Relaxed surfaces of In3AsS2 (Pmma)

Miller indices refer to the conventional cell with roughly a = 14.0 Å, b = 4.1 Å, c = 6.2 Å. A slab's termination, or an adsorbate's site, needn't be the most stable one. Unless it was free, the lattice is the bulk crystal's, which may come from another functional.

A (001) slab (8 As, 24 In and 16 S atoms), relaxed in r2SCAN with the first 20 atoms held:
48
Lattice="8.2171 0 0 0 14.2996 0 0 0 25.1958" pbc="T T F"
S 0 1.521 10.581
S 4.109 1.521 10.581
S 0 5.628 10.581
S 4.109 5.628 10.581
As 2.054 10.725 11.668
As 6.163 10.725 11.668
In 2.054 1.319 12.093
In 6.163 1.319 12.093
In 2.054 5.83 12.093
In 6.163 5.83 12.093
In 2.054 8.469 13.103
In 6.163 8.469 13.103
In 2.054 12.98 13.103
In 6.163 12.98 13.103
As 2.054 3.575 13.528
As 6.163 3.575 13.528
S 0 8.671 14.614
S 4.109 8.671 14.614
S 0 12.778 14.614
S 4.109 12.778 14.614
As 6.163 2.524 7.593
As 2.054 4.626 7.593
In 2.054 0.146 8.134
In 6.163 7.004 8.134
S 0.088 8.722 8.478
S 4.02 8.722 8.478
S 4.197 12.727 8.478
S 8.129 12.727 8.478
In 6.163 0.003 8.563
In 2.054 7.147 8.563
In 0 3.575 8.962
In 4.109 3.575 8.962
In 0 10.725 10.015
In 4.109 10.725 10.015
In 0 3.575 15.181
In 4.109 3.575 15.181
In 0 10.725 16.234
In 4.109 10.725 16.234
In 6.163 7.153 16.633
In 2.054 14.297 16.633
S 0.088 1.572 16.718
S 4.02 1.572 16.718
S 4.197 5.578 16.718
S 8.129 5.578 16.718
In 2.054 7.296 17.062
In 6.163 14.153 17.062
As 6.163 9.674 17.603
As 2.054 11.776 17.603

A (101) slab (4 As, 12 In and 8 S atoms), relaxed in r2SCAN with the first 10 atoms held:
24
Lattice="4.1086 0 0 0 15.4814 0 0 0 26.3204" pbc="T T F"
S 0 5.179 10.715
S 0 13.329 11.7
In 0 0.279 12.202
In 2.054 5.572 12.189
As 2.054 8.205 12.65
As 2.054 0.888 13.671
In 2.054 3.521 14.132
In 0 8.814 14.118
S 0 11.246 14.62
S 0 3.914 15.606
As 2.054 4.767 7.362
In 0 6.091 8.346
S 0 8.581 8.801
In 2.054 2.979 9.287
S 0 1.543 9.88
In 2.054 9.435 10.147
In 2.054 12.434 10.349
In 2.054 12.14 15.972
In 2.054 15.14 16.173
S 0 7.551 16.44
In 2.054 6.114 17.033
S 0 0.513 17.519
In 0 3.002 17.974
As 2.054 4.327 18.958
